Relaxed structures: In0.8125Ga0.1875As/In0.9375Al0.0625P0.625Sb0.375 on GaAs0.125Sb0.875(001)

Each layer is strained to the substrate's lattice, and an alloy is one quasirandom cell.

Bulk In0.9375Al0.0625P0.625Sb0.375, strained in its (001) plane (1 Al, 15 In, 10 P and 6 Sb atoms), relaxed in r2SCAN+rVV10:
32
Lattice="8.5588 0 0 0 8.5588 0 0 0 12.2651" pbc="T T T"
In 0.031 4.484 0.543
In 4.275 4.292 0.727
In 0.024 8.399 0.832
In 4.278 8.508 0.999
Sb 6.495 4.326 2.343
Sb 2.084 4.31 2.372
P 2.096 8.485 2.384
P 6.479 8.481 2.367
In 1.981 1.991 3.875
In 6.581 2 3.874
In 2.136 6.526 4.029
In 6.424 6.527 4.027
P 0.001 6.455 5.446
P 4.278 6.472 5.446
P 0.011 2.097 5.483
Sb 4.269 2.119 5.456
In 0.011 4.305 6.867
In 0.012 8.532 6.922
In 4.251 4.452 7.006
In 4.251 8.417 7.065
P 6.455 4.339 8.353
P 2.082 4.429 8.445
P 2.082 8.42 8.444
P 6.455 8.511 8.353
In 2.129 2.13 9.71
In 6.423 2.132 9.682
Al 1.983 6.449 9.82
In 6.558 6.445 9.859
P 0.112 6.516 11.308
Sb 4.182 6.481 11.338
Sb 4.288 2.051 11.429
Sb 8.547 2.095 11.438

A superlattice of the two layers (1 Al, 24 As, 5 Ga, 42 In, 15 P and 9 Sb atoms), relaxed in r2SCAN:
96
Lattice="8.5588 0 0 0 8.5588 0 0 0 36.2557" pbc="T T T"
In 8.536 4.294 0.658
Ga 4.313 4.442 0.749
In 8.527 8.53 0.827
In 4.311 8.445 0.865
As 2.224 4.311 2.09
As 6.348 4.406 2.2
As 2.14 8.549 2.303
As 6.417 8.445 2.411
In 2.191 2.211 3.691
In 6.38 2.203 3.705
In 2.146 6.364 3.738
Ga 6.405 6.366 3.75
As 8.46 6.395 5.137
As 0.009 2.157 5.16
As 4.37 6.31 5.202
As 4.281 2.246 5.283
Ga 4.3 4.294 6.663
In 8.546 4.281 6.681
In 4.297 8.539 6.664
In 8.541 8.552 6.673
As 2.248 4.289 8.065
As 6.315 4.275 8.092
As 6.405 0.005 8.221
As 2.154 8.556 8.191
In 2.187 2.191 9.677
In 6.376 2.19 9.686
In 2.186 6.374 9.664
In 6.373 6.37 9.672
As 0.001 6.376 11.121
As 8.553 2.178 11.156
As 4.29 2.259 11.288
As 4.277 6.307 11.263
In 8.535 8.537 12.608
Ga 4.29 4.297 12.724
In 8.54 4.297 12.72
In 4.293 8.551 12.656
As 2.124 0.006 14.104
As 2.237 4.276 14.125
As 6.316 4.369 14.197
As 6.422 8.467 14.18
In 2.151 2.116 15.645
In 6.402 2.114 15.633
In 2.176 6.444 15.626
Ga 6.384 6.447 15.605
As 8.45 6.478 16.986
As 8.551 2.084 17.145
As 4.389 6.49 17.091
As 4.282 2.058 17.177
In 4.315 4.29 18.524
In 8.519 4.338 18.466
In 8.525 8.499 18.723
In 4.304 8.536 18.808
Sb 2.114 4.322 20.174
P 2.105 8.502 20.193
Sb 6.443 4.28 20.262
P 6.447 8.529 20.263
In 2.008 2.006 21.698
In 6.543 1.993 21.818
In 2.132 6.538 21.841
In 6.418 6.535 21.869
P 0.039 2.1 23.327
P 0.005 6.457 23.277
P 4.265 6.475 23.289
Sb 4.233 2.121 23.364
In 0.019 4.311 24.712
In 0.024 8.529 24.765
In 4.243 4.47 24.873
In 4.242 8.402 24.931
P 6.461 4.343 26.203
P 6.462 8.507 26.198
P 2.075 4.432 26.308
P 2.077 8.413 26.306
In 6.428 2.129 27.529
In 2.124 2.126 27.57
Al 1.98 6.448 27.677
In 6.562 6.446 27.716
P 0.118 6.523 29.167
Sb 4.178 6.468 29.188
Sb 4.29 2.047 29.277
Sb 8.544 2.085 29.301
In 0.054 4.486 30.649
In 4.27 4.282 30.849
In 0.042 8.393 30.974
In 4.275 8.498 31.107
Sb 6.511 4.335 32.43
Sb 2.083 4.29 32.504
P 2.12 8.481 32.535
P 6.47 8.456 32.476
In 6.581 1.998 33.927
In 1.996 1.984 34.043
In 6.417 6.508 34.146
In 2.156 6.503 34.166
P 8.523 2.064 35.58
Sb 4.33 2.2 35.568
P 4.294 6.386 35.617
P 8.557 6.478 35.56
